Relaxed surfaces of NaNdS2O8 (P-1)

Miller indices refer to the conventional cell with roughly a = 6.3 Å, b = 7.0 Å, c = 7.2 Å, alpha = 99.0°, beta = 96.3°, gamma = 90.9°. A slab's termination, or an adsorbate's site, needn't be the most stable one. Unless it was free, the lattice is the bulk crystal's, which may come from another functional.

A (001) slab with H added as an adsorbate (HNa4Nd4O32S8, net moment 1 μB), relaxed in r2SCAN with the first 13 atoms held:
49
Lattice="6.3126 0 0 -0.0848 6.9519 0 0 0 28.9327" pbc="T T F"
O 1.138 4.785 6.657
O 1.114 0.869 7.142
O 2.942 3.361 7.467
S 2.14 4.6 7.678
O 3.134 5.733 7.719
O 5.517 2.291 7.818
Na 5.406 4.712 7.88
S 0.167 1.23 8.197
Nd 3.301 1.132 8.347
O 5.627 0.088 8.622
O 1.466 4.541 9.015
O 1.031 1.678 9.344
O 3.541 2.858 10.11
O 3.365 0.046 10.524
O 5.318 4.413 10.723
Nd 1.295 3.443 11.144
S 4.471 3.289 11.199
O 5.395 2.199 11.559
O 1.437 5.828 11.566
S 2.406 6.929 11.72
Na 5.533 6.773 11.756
O 1.735 1.222 11.908
O 3.603 3.701 12.313
O 3.273 6.706 12.902
O 0.569 3.741 13.543
O 0.198 6.778 14.035
O 2.208 2.314 14.569
Na 4.542 3.517 14.719
S 1.334 3.488 14.781
O 4.846 1.18 15.088
O 2.261 4.628 15.071
Nd 2.597 0.08 15.239
S 5.638 6.943 15.211
O 4.715 5.799 15.406
O 0.426 3.321 15.918
O 0.334 0.12 16.375
H 2.261 4.814 16.951
O 2.785 1.545 17.183
O 2.509 5.558 17.537
O 4.557 3.028 17.97
Nd 0.516 1.94 18.286
S 3.707 1.863 18.345
O 4.625 0.717 18.548
O 0.801 4.314 18.796
Na 4.889 5.307 19.023
S 1.722 5.435 18.979
O 0.95 6.657 19.115
O 2.817 2.143 19.46
O 2.769 5.253 19.93

A (001) slab with H added as an adsorbate (HNa4Nd4O32S8, net moment 1 μB), relaxed in r2SCAN with the first 13 atoms held:
49
Lattice="6.3126 0 0 -0.0848 6.9519 0 0 0 28.9327" pbc="T T F"
O 1.138 4.785 6.657
O 1.114 0.869 7.142
O 2.942 3.361 7.467
S 2.14 4.6 7.678
O 3.134 5.733 7.719
O 5.517 2.291 7.818
Na 5.406 4.712 7.88
S 0.167 1.23 8.197
Nd 3.301 1.132 8.347
O 5.627 0.088 8.622
O 1.466 4.541 9.015
O 1.031 1.678 9.344
O 3.541 2.858 10.11
O 3.369 0.042 10.54
O 5.324 4.406 10.723
Nd 1.301 3.432 11.147
S 4.479 3.279 11.196
O 5.402 2.183 11.533
O 1.467 5.806 11.617
S 2.42 6.927 11.744
Na 5.549 6.775 11.753
O 1.721 1.206 11.913
O 3.618 3.682 12.318
O 3.296 6.739 12.925
O 0.535 3.675 13.501
O 0.216 6.78 14.117
O 2.199 2.295 14.58
S 1.359 3.506 14.721
Na 4.535 3.53 14.682
O 2.288 4.647 14.877
O 4.843 1.191 15.113
S 5.723 0.016 15.27
Nd 2.589 0.053 15.283
O 4.731 5.813 15.491
O 0.464 3.409 15.883
O 0.3 0.162 16.467
O 2.878 1.728 17.175
O 2.695 5.857 17.512
O 4.668 3.282 17.754
Na 4.974 5.637 18.138
Nd 0.632 2.216 18.165
S 3.815 2.179 18.252
O 0.805 4.71 18.508
O 4.706 1.072 18.646
S 1.84 5.723 18.702
O 1.372 0.031 19.156
O 2.925 2.651 19.341
H 2.872 4.23 19.787
O 2.786 5.231 19.838
